Relaxed surfaces of WHf15O32 (P1)

Miller indices refer to the conventional cell with roughly a = 9.5 Å, b = 8.5 Å, c = 9.5 Å, alpha = 110.9°, beta = 113.8°, gamma = 108.0°. A slab's termination, or an adsorbate's site, needn't be the most stable one. Unless it was free, the lattice is the bulk crystal's, which may come from another functional.

A (10-1) slab (30 Hf, 64 O and 2 W atoms, net moment 4 μB), relaxed in r2SCAN with the first 44 atoms held:
96
Lattice="8.4638 0 0 -2.1545 8.1962 0 0 0 30.7013" pbc="T T F"
Hf 4.671 3.198 12.096
Hf -0.634 7.293 12.097
O 1.564 6.913 12.231
O 6.871 2.809 12.25
O 4.953 1.117 12.49
O -0.343 5.208 12.493
Hf 7.163 0.73 12.637
Hf 1.847 4.825 12.636
O 2.972 3.115 13.24
O 6.14 7.225 13.262
O 2.278 0.383 13.494
O 5.436 4.504 13.462
Hf 7.363 3.837 14.087
Hf 2.059 7.935 14.077
O -0.16 1.813 14.237
O 2.984 5.888 14.209
O 0.991 4.101 14.506
O 4.137 8.184 14.475
Hf 1.923 2.07 14.638
Hf 5.063 6.156 14.626
O 3.841 1.383 15.254
O 6.999 5.484 15.254
O 6.288 2.761 15.447
O 1.043 6.824 15.48
W 2.12 5.163 16.027
Hf 7.43 1.06 16.07
O 1.177 0.664 16.22
O 4.268 4.777 16.19
O 2.401 3.089 16.482
O 5.562 7.174 16.462
Hf 4.601 2.693 16.617
Hf -0.69 6.786 16.619
O 5.746 0.998 17.234
O 0.488 5.072 17.208
O -0.264 2.364 17.429
O 2.883 6.452 17.428
Hf 4.794 5.79 18.046
Hf 1.665 1.7 18.059
O 5.744 3.77 18.19
O 0.442 7.857 18.206
O -1.546 6.033 18.423
O 3.745 1.943 18.454
Hf -0.618 4.015 18.583
Hf 2.525 8.094 18.585
O 5.963 2.313 7.413
O 0.597 6.544 7.364
O 0.866 0.835 8.325
W 7.242 1.165 8.34
O 4.102 4.918 8.284
Hf 1.897 5.286 8.279
O 2.314 3.195 8.505
O 5.411 7.355 8.497
Hf 4.47 2.941 8.709
Hf -0.836 7.062 8.678
O 5.511 1.118 9.362
O 0.252 5.212 9.389
O -0.503 2.546 9.474
O 2.642 6.628 9.494
Hf 1.492 1.911 10.006
Hf 4.632 6.004 9.989
O 5.552 3.906 10.198
O 0.241 8.014 10.174
O 3.552 2.103 10.508
O 6.708 6.191 10.476
Hf 4.475 0.084 10.691
Hf -0.845 4.174 10.7
O 1.071 3.497 11.277
O 4.24 7.608 11.274
O 3.549 4.882 11.445
O 0.413 0.785 11.469
O 1.268 3.328 19.273
O 4.427 7.422 19.256
O 0.542 0.589 19.368
O 3.705 4.692 19.385
Hf 4.875 3.022 19.978
Hf -0.437 7.122 19.982
O 7.051 2.655 20.182
O 1.739 6.751 20.208
O 5.161 0.952 20.491
O -0.156 5.054 20.487
Hf 7.399 0.609 20.69
Hf 2.094 4.706 20.696
O 2.476 0.331 21.188
O 5.637 4.419 21.196
O 6.409 7.07 21.24
O 3.263 2.975 21.251
Hf -0.801 3.758 21.988
Hf 2.357 7.856 21.994
O -0.018 1.719 22.174
O 3.143 5.814 22.187
Hf 2.099 1.855 22.38
O 1.18 3.884 22.395
Hf 5.254 5.95 22.382
O 4.338 7.981 22.395
O 3.576 0.859 23.332
O 6.739 4.961 23.331

A (10-1) slab (30 Hf, 64 O and 2 W atoms, net moment 4 μB), relaxed in r2SCAN with the first 44 atoms held:
96
Lattice="8.4638 0 0 -2.1545 8.1962 0 0 0 30.7103" pbc="T T F"
Hf 7.43 1.06 12.102
W 2.12 5.163 12.06
O 4.268 4.777 12.223
O 1.177 0.664 12.252
O 2.401 3.089 12.514
O 5.562 7.174 12.494
Hf 4.601 2.693 12.649
Hf -0.69 6.786 12.651
O 0.488 5.072 13.24
O 5.746 0.998 13.266
O -0.264 2.364 13.461
O 2.883 6.452 13.46
Hf 1.665 1.7 14.091
Hf 4.794 5.79 14.079
O 5.744 3.77 14.222
O 0.442 7.857 14.238
O 3.745 1.943 14.486
O -1.546 6.033 14.455
Hf -0.618 4.015 14.615
Hf 2.525 8.094 14.617
O 4.449 7.433 15.243
O 1.291 3.34 15.263
O 0.589 0.615 15.447
O 3.757 4.717 15.468
Hf 4.888 3.019 16.076
Hf -0.425 7.12 16.076
O 7.086 2.639 16.211
O 1.774 6.731 16.23
O 5.179 0.934 16.472
O -0.143 5.039 16.469
Hf 7.369 0.551 16.616
Hf 2.066 4.652 16.617
O 3.198 2.951 17.241
O 6.34 7.037 17.22
O 2.494 0.23 17.441
O 5.646 4.305 17.473
Hf -0.883 3.661 18.057
Hf 2.267 7.759 18.067
O 0.042 1.614 18.188
O 3.207 5.735 18.216
O 1.195 3.91 18.454
O 4.359 8.023 18.485
Hf 2.121 1.882 18.605
Hf 5.291 5.992 18.618
O 0.236 0.347 7.378
O 3.388 4.451 7.37
O 6.825 2.798 8.297
Hf 4.64 3.164 8.293
O 1.517 6.894 8.292
Hf -0.665 7.258 8.305
O 5.053 1.064 8.499
O -0.254 5.16 8.511
Hf 7.228 0.84 8.684
Hf 1.911 4.927 8.681
O 2.926 3.022 9.301
O 6.102 7.138 9.336
O 5.373 4.475 9.546
O 2.219 0.354 9.58
Hf 7.391 3.873 10.008
Hf 2.095 7.974 9.988
O -0.154 1.784 10.195
O 2.993 5.864 10.177
O 1.008 4.077 10.547
O 4.158 8.163 10.507
Hf 1.912 2.066 10.728
Hf 5.046 6.151 10.716
O 3.846 1.395 11.262
O 7.001 5.49 11.27
O 6.315 2.752 11.468
O 1.068 6.817 11.5
O 4.038 1.219 19.262
O -1.274 5.309 19.258
O 6.548 2.534 19.442
O 1.169 6.673 19.408
W 7.633 0.887 19.961
Hf 2.323 4.979 19.99
O 1.291 0.523 20.176
O 4.507 4.601 20.205
O 2.588 2.906 20.506
O 5.746 7.021 20.515
Hf 4.858 2.564 20.716
Hf -0.471 6.662 20.705
O 6.032 0.783 21.182
O 0.668 4.894 21.2
O -0.114 2.168 21.312
O 3.061 6.316 21.272
Hf 1.943 1.614 22.004
Hf 5.114 5.723 22.015
O 5.892 3.672 22.202
O 0.581 7.783 22.169
O 3.966 1.725 22.382
Hf -0.45 3.79 22.385
O -1.362 5.831 22.402
Hf 2.72 7.915 22.378
O 1.095 2.874 23.327
O 4.22 6.972 23.337

A (20-1) slab (45 Hf, 96 O and 3 W atoms, net moment 6 μB), relaxed in r2SCAN with the first 68 atoms held:
144
Lattice="8.4638 0 0 1.2129 14.4918 0 0 0 29.6123" pbc="T T F"
O 2.377 0.888 11.94
O 2.984 8.113 11.944
O 6.871 4.464 11.995
O 7.486 11.702 11.996
Hf 4.478 1.308 12.134
O 5.436 6.547 12.078
Hf 5.063 8.566 12.146
O 6.046 13.787 12.074
O 0.39 2.363 12.462
O 1.043 9.593 12.493
O 2.972 5.264 12.655
O 3.592 12.537 12.66
O 6.387 1.099 13.046
Hf 7.363 6.331 12.967
O 6.999 8.349 13.039
Hf 7.974 13.576 12.965
O 4.953 3.181 13.123
O 5.562 10.424 13.123
O 0.991 6.782 13.172
O 1.59 13.997 13.162
Hf 7.163 2.939 13.458
Hf 7.774 10.186 13.467
Hf 1.52 1.276 13.902
W 2.12 8.505 13.862
O 3.719 1.032 14.223
O 8.303 4.721 14.202
O 4.268 8.271 14.21
O 8.905 11.952 14.206
O 2.883 10.351 14.327
O 2.278 3.118 14.365
Hf 1.923 5.157 14.397
Hf 2.525 12.358 14.393
O 6.288 6.177 14.695
O 6.898 13.413 14.694
O 8.295 1.859 14.914
O 8.952 9.076 14.899
Hf 4.214 2.899 15.206
Hf 4.794 10.136 15.207
O 3.841 4.919 15.288
O 4.449 12.149 15.279
O 6.292 3.325 15.402
O 2.401 7.02 15.379
O 6.918 10.546 15.388
O 3.024 14.242 15.376
Hf 4.601 6.762 15.71
Hf 5.215 14 15.706
Hf 7.43 5.097 16.148
Hf 8.039 12.343 16.147
O 5.138 1.259 16.438
O 5.744 8.526 16.434
O 1.177 4.848 16.49
O 1.774 12.102 16.49
Hf 7.218 1.712 16.64
O 8.2 6.933 16.569
Hf 7.845 8.946 16.629
O 8.804 14.185 16.573
O 3.197 2.74 16.988
O 3.757 10.001 16.957
O 6.34 12.902 17.149
O 5.746 5.683 17.155
O 0.69 1.495 17.534
Hf 1.665 6.723 17.46
O 1.291 8.737 17.541
Hf 2.267 13.969 17.462
O 7.717 3.57 17.618
O 8.321 10.819 17.618
O 3.745 7.143 17.657
O 4.359 14.42 17.667
O 4.195 4.217 7.746
O 4.777 11.491 7.742
O 6.931 9.118 7.947
O 6.385 1.819 8.038
O 3.79 0.684 8.278
O 4.417 7.907 8.305
Hf 4.803 5.911 8.583
Hf 5.392 13.186 8.587
Hf 4.642 2.442 8.737
O 6.922 6.222 8.714
Hf 5.241 9.716 8.704
O 7.466 13.514 8.781
W 7.28 0.906 9.446
Hf 7.819 8.151 9.399
O 8.077 2.789 9.733
O 0.834 0.687 9.787
O 5.606 4.287 9.831
O 1.478 7.928 9.813
O 8.676 10.063 9.755
O 6.2 11.527 9.826
Hf 7.585 4.754 10.035
Hf 8.181 12.028 10.035
O 3.597 5.868 10.188
O 4.194 13.132 10.195
O 5.605 1.422 10.419
O 6.224 8.73 10.443
O 1.169 4.542 10.544
O 1.766 11.806 10.571
Hf 1.416 2.469 10.741
O 3.502 2.874 10.717
Hf 2.025 9.712 10.739
O 4.09 10.129 10.743
O 8.134 6.565 10.975
O 8.729 13.845 10.978
Hf 1.853 6.396 11.176
Hf 2.454 13.639 11.185
Hf 4.634 4.688 11.633
Hf 5.239 11.933 11.631
Hf 1.515 3.352 17.982
Hf 2.107 10.597 17.981
W 4.283 1.625 18.381
Hf 4.888 8.883 18.433
O 6.416 1.445 18.614
O 7.073 8.702 18.62
O 2.64 5.137 18.864
Hf 4.714 5.548 18.872
O 3.246 12.4 18.857
Hf 5.322 12.841 18.88
O 4.97 3.465 19.022
O 5.562 10.726 19.063
O 8.967 6.524 19.16
O 9.569 13.789 19.162
O 2.589 2.128 19.392
O 3.138 9.399 19.416
Hf 6.995 3.258 19.567
Hf 7.607 10.517 19.568
O 4.655 0.134 19.803
O 0.546 3.705 19.774
O 5.268 7.345 19.79
O 1.134 10.983 19.789
O 6.511 5.198 19.893
O 7.113 12.468 19.888
Hf 7.381 7.123 20.209
Hf 7.979 14.379 20.219
O 7.685 1.784 20.872
Hf 1.501 5.55 20.895
O 8.275 9.039 20.888
Hf 2.097 12.798 20.897
Hf 1.361 2.085 20.998
Hf 1.936 9.346 21.021
O 1.732 0.096 21.291
O 2.328 7.348 21.291
O 8.28 6.148 21.656
O 8.882 13.4 21.663
O 1.98 3.763 21.851
O 2.569 11.019 21.869

A (11-2) slab (45 Hf, 96 O and 3 W atoms, net moment 6 μB), relaxed in r2SCAN with the first 68 atoms held:
144
Lattice="8.4747 0 0 -1.2341 14.4912 0 0 0 29.6306" pbc="T T F"
O 2.186 0.629 11.946
O 1.554 7.837 11.904
O 6.077 4.292 11.989
O 5.447 11.541 11.998
Hf 4.277 0.192 12.144
O 4.644 2.208 12.069
Hf 3.654 7.429 12.147
O 4.018 9.449 12.073
O -0.418 6.394 12.438
O -1.025 13.617 12.47
O 2.187 3.456 12.667
O 1.564 10.709 12.668
O 6.217 0.407 13.007
Hf 6.57 2.426 12.964
O 5.584 7.657 13.033
Hf 5.952 9.669 12.962
O 4.161 5.57 13.124
O 0.179 1.996 13.152
O -0.435 9.244 13.152
O 3.526 12.812 13.152
Hf 6.377 5.82 13.444
Hf 5.727 13.061 13.474
Hf 1.324 0.234 13.895
Hf 0.708 7.46 13.876
O 3.539 0.475 14.21
O 7.505 4.038 14.205
O 2.903 7.72 14.219
O 6.898 11.291 14.205
O 1.482 5.631 14.338
Hf 1.115 3.62 14.393
Hf 0.502 10.864 14.402
O 0.906 12.898 14.374
O 5.5 2.574 14.693
O 4.887 9.825 14.689
O 7.505 6.891 14.897
O 6.879 14.128 14.91
Hf 3.412 5.851 15.21
W 2.786 13.116 15.172
O 3.048 3.831 15.279
O 2.459 11.129 15.28
O 1.612 1.75 15.364
O 5.502 5.426 15.405
O 1.013 9.022 15.352
O 4.863 12.653 15.411
Hf 3.808 1.985 15.699
Hf 3.2 9.256 15.696
Hf 6.636 3.647 16.145
Hf 6.02 10.898 16.146
O 4.94 0.19 16.393
O 4.338 7.474 16.435
O 0.358 3.895 16.487
O -0.246 11.137 16.478
O 7.403 1.803 16.562
Hf 6.429 7.037 16.633
O 6.796 9.053 16.558
Hf 5.806 14.274 16.636
O 1.733 13.239 16.927
O 2.361 5.971 16.96
O 4.95 3.063 17.157
O 4.339 10.301 17.156
O 0.496 0.01 17.523
Hf 0.864 2.023 17.452
O -0.106 7.252 17.497
Hf 0.247 9.271 17.453
O 2.951 1.598 17.641
O 6.912 5.166 17.641
O 2.331 8.841 17.641
O 6.313 12.414 17.614
O 3.384 4.505 7.723
O 2.751 11.755 7.736
O 4.899 14.137 7.941
O 5.555 6.852 7.978
O 3.615 0.839 8.305
O 3.023 8.087 8.271
Hf 4.008 2.833 8.582
Hf 3.384 10.08 8.583
O 6.124 2.54 8.712
Hf 3.837 6.289 8.682
O 5.506 9.769 8.721
Hf 3.216 13.535 8.704
Hf 7.027 0.616 9.392
Hf 6.417 7.845 9.441
O 6.656 13.191 9.734
O 0.673 0.831 9.816
O 4.798 4.473 9.828
O 4.178 11.712 9.823
O 7.294 5.967 9.855
O 0.051 8.057 9.854
Hf 6.163 11.245 10.038
Hf 6.792 4.01 10.051
O 2.803 2.878 10.189
O 2.178 10.12 10.192
O 5.434 0.024 10.433
O 4.779 7.25 10.438
O -0.256 11.443 10.547
O 0.386 4.234 10.578
W 0.668 6.269 10.738
Hf -0.013 13.535 10.738
O 2.637 5.836 10.753
O 2.068 13.113 10.755
O 7.345 2.203 10.96
O 6.706 9.43 10.974
Hf 1.056 2.366 11.175
Hf 0.423 9.599 11.177
Hf 3.834 4.054 11.637
Hf 3.208 11.309 11.632
Hf 0.681 5.397 17.99
Hf 0.097 12.649 17.96
Hf 3.482 7.111 18.423
Hf 2.857 14.351 18.41
O 6.27 0.047 18.609
O 5.687 7.308 18.628
Hf 3.942 3.2 18.867
O 1.859 3.62 18.873
Hf 3.296 10.429 18.866
O 1.224 10.839 18.866
O 4.224 5.291 19.037
O 3.544 12.516 19.055
O 8.222 2.192 19.161
O 7.559 9.454 19.152
O 1.736 6.582 19.412
O 1.121 13.84 19.402
W 6.23 5.528 19.568
Hf 5.6 12.727 19.561
O 4.487 1.429 19.781
O 5.815 3.573 19.765
O -0.284 5.007 19.818
O 3.843 8.644 19.785
O -0.887 12.255 19.775
O 5.103 10.779 19.879
Hf 6.604 1.641 20.184
Hf 5.96 8.874 20.195
Hf 0.713 3.179 20.898
O 6.879 6.919 20.852
Hf 0.079 10.422 20.887
O 6.267 14.199 20.869
Hf 0.549 6.617 21.022
Hf -0.088 13.879 21.011
O 1.537 1.379 21.303
O 0.909 8.623 21.285
O 7.488 2.59 21.645
O 6.871 9.81 21.654
O 1.205 4.955 21.864
O 0.545 12.202 21.857

A (1-10) slab (30 Hf, 64 O and 2 W atoms, net moment 4 μB), relaxed in r2SCAN with the first 40 atoms held:
96
Lattice="8.4747 0 0 2.9372 9.0141 0 0 0 28.0657" pbc="T T F"
O 7.581 4.104 11.276
O 4.803 8.607 11.272
Hf 6.745 0.469 11.376
Hf 3.985 4.981 11.401
Hf 9.507 3.233 11.573
Hf 6.738 7.741 11.57
O 8.438 1.523 11.873
O 5.672 6.035 11.878
O 5.124 3.62 12.572
O 10.824 8.126 12.579
Hf 4.052 1.915 12.888
Hf 9.762 6.413 12.888
Hf 1.099 0.172 13.071
Hf 6.805 4.679 13.077
O 5.985 1.051 13.178
O 3.245 5.562 13.23
O 1.968 2.14 13.288
O 9.014 4.369 13.344
O 7.683 6.647 13.296
O 6.232 8.868 13.349
O 7.098 3.352 14.718
O 4.312 7.831 14.717
O 8.439 1.068 14.777
O 5.649 5.567 14.76
O 4.419 2.148 14.887
O 10.166 6.622 14.912
Hf 9.314 3.056 14.995
Hf 6.513 7.532 14.994
Hf 6.349 1.299 15.183
W 3.572 5.846 15.2
O 2.519 4.109 15.478
O 8.235 8.582 15.458
O 1.968 1.704 16.192
O 7.665 6.197 16.185
Hf 6.591 4.491 16.483
Hf 3.829 9.002 16.491
Hf 3.645 2.771 16.667
Hf 9.35 7.261 16.689
O 8.522 3.628 16.788
O 5.769 8.161 16.782
O 5.043 7.182 7.55
O 0.489 0.453 7.635
O 7.781 2.639 7.594
O 6.269 4.994 7.617
O 5.194 1.398 7.731
O 2.353 5.901 7.712
Hf 1.351 2.331 7.93
O 3.181 3.34 7.903
Hf 7.087 6.873 7.922
O 8.907 7.921 7.99
W 6.965 0.726 8.123
Hf 4.194 5.223 8.051
O 2.521 1.081 9.001
O 8.237 5.621 9.019
Hf 7.185 3.856 9.183
Hf 4.415 8.338 9.183
Hf 4.288 2.084 9.364
Hf 10.007 6.593 9.36
O 9.217 3.141 9.568
O 5.051 4.051 9.645
O 6.431 7.611 9.572
O 10.796 8.547 9.67
O 6.529 1.873 9.773
O 3.776 6.319 9.761
O 4.568 0.811 11.075
O 3.104 3.021 11.146
O 1.822 5.332 11.107
O 8.809 7.528 11.156
O 7.288 0.205 16.917
O 4.503 4.757 16.873
O 5.817 2.429 16.993
O 3.065 6.939 16.993
O 3.854 1.415 18.306
O 9.559 5.917 18.306
O 2.567 3.7 18.417
O 8.269 8.199 18.419
O 1.195 0.12 18.496
O 6.895 4.624 18.489
Hf 6.098 1.152 18.719
Hf 3.331 5.66 18.71
Hf 8.91 3.888 18.882
Hf 6.143 8.401 18.887
O 7.873 2.127 19.037
O 5.109 6.637 19.029
Hf 3.43 2.507 20.007
Hf 9.135 7.013 20.013
Hf 0.546 0.879 20.144
O 4.444 4.376 20.147
Hf 6.252 5.388 20.138
O 10.146 8.883 20.157
O 5.271 1.836 20.364
O 1.363 2.754 20.447
O 2.506 6.346 20.356
O 2.588 0.556 20.515
O 8.294 5.063 20.51
O 7.069 7.262 20.453

A (001) slab (30 Hf, 64 O and 2 W atoms, net moment 4 μB), relaxed in r2SCAN with the first 40 atoms held:
96
Lattice="8.4638 0 0 -2.9419 9.0237 0 0 0 28.0891" pbc="T T F"
O 2.278 4.312 11.299
O 5.038 8.784 11.309
Hf 7.163 3.393 11.399
Hf 1.465 7.914 11.398
Hf 1.427 0.619 11.599
Hf 4.214 5.131 11.59
O 0.39 2.35 11.886
O 3.197 6.892 11.904
O 5.584 0.22 12.629
O -0.169 4.749 12.601
Hf 4.478 1.932 12.908
Hf -1.246 6.457 12.897
Hf 1.52 3.691 13.093
W 4.275 8.161 13.107
O 6.387 2.822 13.196
O 0.69 7.328 13.191
O 2.377 1.702 13.31
O 5.138 6.216 13.331
O 3.719 3.989 13.364
O -2.041 8.488 13.371
O 7.497 0.52 14.719
O 1.811 5.027 14.742
O 0.377 2.8 14.794
O 3.146 7.324 14.764
O 4.833 1.697 14.909
O -0.873 6.214 14.903
Hf 1.233 0.827 15.004
Hf 4.002 5.334 15.011
Hf 6.761 2.567 15.195
Hf 1.054 7.081 15.195
O 5.685 4.275 15.509
O -0.021 8.788 15.498
O 2.379 2.173 16.204
O 5.127 6.677 16.231
Hf 1.312 3.883 16.533
Hf 4.078 8.403 16.489
Hf 4.062 1.119 16.701
Hf -1.638 5.63 16.7
O 0.473 0.246 16.803
O 3.236 4.748 16.818
O -0.251 1.184 7.579
O 0.978 3.383 7.625
O 2.511 5.7 7.565
O 3.736 7.898 7.637
O 5.525 2.477 7.724
O -0.164 6.978 7.726
O 3.596 0.5 7.93
Hf 1.785 1.508 7.947
O 6.363 5.01 7.923
Hf 4.555 6.022 7.936
Hf 7.373 3.137 8.069
Hf 1.674 7.656 8.072
O 5.696 7.267 9.049
O 2.92 2.752 9.074
Hf 7.599 0.005 9.219
Hf 1.899 4.528 9.188
Hf 4.706 1.786 9.368
Hf -0.995 6.293 9.369
O 1.143 0.738 9.597
O 3.909 5.255 9.583
O -0.222 4.332 9.657
O 2.534 8.848 9.663
O 6.952 2.049 9.773
O 1.264 6.562 9.782
O 4.981 3.05 11.09
O -0.717 7.56 11.091
O 3.536 0.82 11.196
O 6.279 5.348 11.171
O -0.755 3.668 16.931
O 2.004 8.189 16.915
O 6.248 1.459 17.004
O 0.54 5.979 17.001
O 4.268 2.466 18.312
O -1.423 6.969 18.322
O 5.751 4.692 18.433
O 2.982 0.18 18.456
O 1.599 3.85 18.549
O 4.389 8.27 18.506
Hf 6.53 2.735 18.72
Hf 0.829 7.24 18.733
Hf 3.632 4.515 18.899
Hf -2.078 8.991 18.903
O 2.612 6.287 19.04
O -0.201 1.703 19.115
Hf 3.862 1.375 20.033
Hf -1.821 5.862 20.029
W 1.008 2.939 20.122
O -0.747 3.99 20.054
Hf 3.752 7.511 20.163
O 1.953 8.549 20.165
O 5.657 2.123 20.384
O -0.007 6.579 20.378
O 1.753 1.142 20.51
O 2.96 3.29 20.477
O 4.56 5.622 20.471
O 5.796 7.812 20.523

A (-211) slab (45 Hf, 96 O and 3 W atoms, net moment 6 μB), relaxed in r2SCAN with the first 52 atoms held:
144
Lattice="8.4747 0 0 0.7855 14.7615 0 0 0 27.6702" pbc="T T F"
O 8.673 12.051 11.345
O 8.291 4.683 11.356
O 8.842 7.13 11.909
O 9.223 14.5 11.907
O 3.116 1.381 12.011
O 3.497 8.753 11.995
Hf 1.493 5.381 12.292
Hf 1.884 12.736 12.292
O 3.688 4.962 12.39
O 4.08 12.323 12.378
Hf 1.032 1.377 12.481
W 1.42 8.782 12.516
O 7.581 2.282 12.648
O 8.014 9.599 12.644
O 6.37 6.07 12.817
O 6.771 13.451 12.814
Hf 4.44 6.972 12.972
Hf 4.837 14.345 12.984
O 1.798 3.396 13.114
O 2.16 10.749 13.065
Hf 3.985 2.986 13.186
Hf 4.361 10.353 13.16
O 2.34 7.027 13.444
O 2.753 14.346 13.443
O 5.124 1.226 13.542
O 5.513 8.606 13.546
O 5.672 3.672 14.117
O 6.083 11.041 14.079
O 0.35 5.312 14.217
O 0.75 12.683 14.218
Hf 6.805 1.903 14.5
Hf 7.198 9.288 14.507
O 0.539 1.502 14.582
O 0.938 8.902 14.597
Hf 6.738 5.311 14.683
Hf 7.134 12.686 14.685
O 4.803 6.212 14.846
O 5.204 13.572 14.842
O 3.617 10.027 15.028
O 3.245 2.598 15.066
Hf 1.287 3.508 15.183
Hf 1.677 10.903 15.185
O 7.486 7.327 15.287
O 7.884 14.705 15.283
Hf 1.208 6.925 15.365
Hf 1.625 14.31 15.38
O 7.683 3.513 15.653
O 8.061 10.904 15.665
O 2.35 5.153 15.752
O 2.753 12.547 15.763
O 2.519 0.231 16.316
O 2.9 7.602 16.314
O 7.055 6.449 7.018
O 7.436 13.922 7.075
O 0.549 0.847 7.68
O 0.986 8.273 7.654
O 1.084 4.507 7.945
O 1.493 11.912 7.928
Hf 7.596 4.937 8.101
Hf 7.435 8.11 8.14
Hf 8.015 12.371 8.134
W 7.035 0.736 8.203
O 5.241 1.43 8.174
O 5.585 8.84 8.152
O 3.781 5.635 8.375
O 4.198 13.005 8.38
O 7.638 2.837 8.643
Hf 2.027 6.456 8.582
Hf 2.438 13.828 8.578
O 8.063 10.27 8.65
Hf 1.351 2.46 8.774
Hf 1.773 9.854 8.793
O 2.573 0.792 9.122
O 2.957 8.168 9.143
O 8.328 6.465 9.205
O 8.795 13.855 9.236
O 3.177 3.177 9.51
O 3.572 10.564 9.527
O 6.308 4.852 9.744
O 6.709 12.248 9.748
Hf 4.716 8.803 9.927
Hf 4.312 1.433 9.955
O 6.549 1.051 10.248
Hf 4.17 4.859 10.162
O 6.961 8.384 10.217
Hf 4.574 12.238 10.165
O 2.262 5.74 10.433
O 2.67 13.132 10.442
O 0.69 2.208 10.615
O 1.097 9.539 10.639
Hf 7.185 3.036 10.793
Hf 7.593 10.391 10.781
O 4.966 6.858 10.857
O 5.352 14.243 10.866
Hf 7.151 6.463 11.029
Hf 7.52 13.847 11.009
O 5.116 3.055 11.187
O 5.536 10.414 11.168
O 5.651 1.854 16.475
O 6.052 9.237 16.495
Hf 4.05 5.82 16.639
Hf 4.444 13.232 16.64
O 6.211 5.414 16.801
O 6.607 12.817 16.814
W 3.586 1.887 16.934
Hf 3.991 9.257 16.886
O 1.679 2.646 17.07
O 2.029 10.085 17.073
O 0.449 6.543 17.224
O 0.837 13.921 17.226
O 4.216 3.853 17.413
O 4.62 11.28 17.445
Hf 6.611 0.045 17.488
Hf 7.008 7.414 17.51
Hf 6.453 3.455 17.713
Hf 6.853 10.854 17.739
O 4.468 0.111 17.909
O 4.872 7.419 17.926
O 7.602 1.712 18.153
O 7.992 9.092 18.166
O 8.255 4.097 18.434
O 2.859 5.781 18.444
O 3.243 13.192 18.445
O 8.626 11.488 18.492
Hf 0.935 2.414 18.899
Hf 1.329 9.8 18.901
O 3.166 2.052 19.085
Hf 0.673 5.799 19.074
O 3.532 9.408 19.065
Hf 1.058 13.2 19.078
O 7.391 6.61 19.284
O 7.774 14.013 19.275
O 5.622 3.505 19.504
Hf 3.752 4.154 19.521
O 5.999 10.842 19.518
Hf 4.139 11.546 19.518
Hf 3.955 14.72 19.549
Hf 3.565 7.316 19.559
O 1.206 0.382 19.725
O 1.602 7.739 19.712
O 1.693 4.008 20.015
O 2.1 11.4 20.014
O 4.514 13.218 20.637
O 4.092 5.818 20.664

A (100) slab (30 Hf, 64 O and 2 W atoms, net moment 4 μB), relaxed in r2SCAN with the first 44 atoms held:
96
Lattice="8.4638 0 0 3.3674 8.8624 0 0 0 28.4063" pbc="T T F"
O 2.195 1.549 11.341
O 8.121 5.982 11.347
Hf 5.063 8.314 11.442
O 5.538 3.415 11.5
Hf 7.622 3.86 11.455
O 2.984 7.822 11.497
Hf 4.407 1.518 11.759
Hf 10.311 5.941 11.754
O 9.546 4.129 12.325
O 6.999 8.58 12.322
O 7.98 2.096 12.416
O 5.436 6.54 12.408
W 7.217 0.269 12.952
Hf 4.671 4.737 12.975
O 3.55 2.803 13.232
O 9.455 7.297 13.231
Hf 1.427 2.358 13.283
Hf 7.363 6.805 13.283
O 0.901 0.245 13.371
O 6.871 4.703 13.392
O 5.584 1.287 13.556
O 2.972 5.726 13.555
O 6.288 7.548 14.85
O 8.853 3.128 14.86
O 4.953 4.169 15.015
O 10.865 8.622 15.013
Hf 4.478 2.053 15.112
Hf 10.387 6.518 15.111
O 2.377 1.592 15.158
O 8.303 6.043 15.164
Hf 7.163 4.13 15.427
Hf 4.601 8.567 15.428
O 6.387 2.335 16.005
O 3.841 6.765 15.999
O 4.833 0.287 16.082
O 2.278 4.744 16.118
Hf 1.52 2.923 16.653
Hf 7.43 7.354 16.65
O 8.841 1.021 16.913
O 6.292 5.449 16.906
Hf 6.761 0.558 16.957
Hf 4.214 4.982 16.954
O 3.719 2.875 17.053
O 9.641 7.313 17.072
O 9.132 2.349 7.469
O 6.598 6.791 7.471
O 5.454 3.221 7.634
O 11.362 7.659 7.644
O 2.849 0.748 7.803
O 8.762 5.179 7.798
Hf 4.817 1.317 8.039
Hf 2.268 5.745 8.033
Hf 7.59 3.337 8.101
Hf 5.049 7.765 8.102
O 6.824 1.453 8.633
O 2.77 3.862 8.592
O 4.28 5.879 8.609
O 8.674 8.308 8.639
Hf 1.809 2.096 9.095
Hf 7.729 6.518 9.104
O 0.772 0.229 9.561
Hf 4.655 4.175 9.574
O 6.686 4.661 9.562
Hf 10.579 8.601 9.576
O 4.14 2.046 9.729
O 10.049 6.474 9.718
O 8.65 3.109 9.859
O 6.092 7.525 9.866
O 3.531 4.913 11.134
O 6.138 0.503 11.184
O 8.3 3.954 17.266
O 5.734 8.357 17.274
O 5.757 1.339 18.546
O 3.173 5.727 18.541
O 1.78 2.376 18.679
O 7.698 6.837 18.684
Hf 1.27 0.274 18.843
O 5.138 4.186 18.841
Hf 7.171 4.699 18.831
O 11.077 8.626 18.848
Hf 4.122 2.37 19.348
Hf 10.027 6.775 19.289
O 3.184 0.556 19.779
O 7.555 2.997 19.789
O 9.049 5.027 19.824
O 5.001 7.469 19.901
W 4.299 5.597 20.215
Hf 6.812 1.111 20.3
Hf 9.582 3.147 20.364
Hf 7.049 7.577 20.38
O 3.066 3.73 20.549
O 9.028 8.091 20.625
O 6.334 5.642 20.693
O 0.482 1.234 20.767
O 2.768 6.463 20.898
O 5.246 2.043 20.958
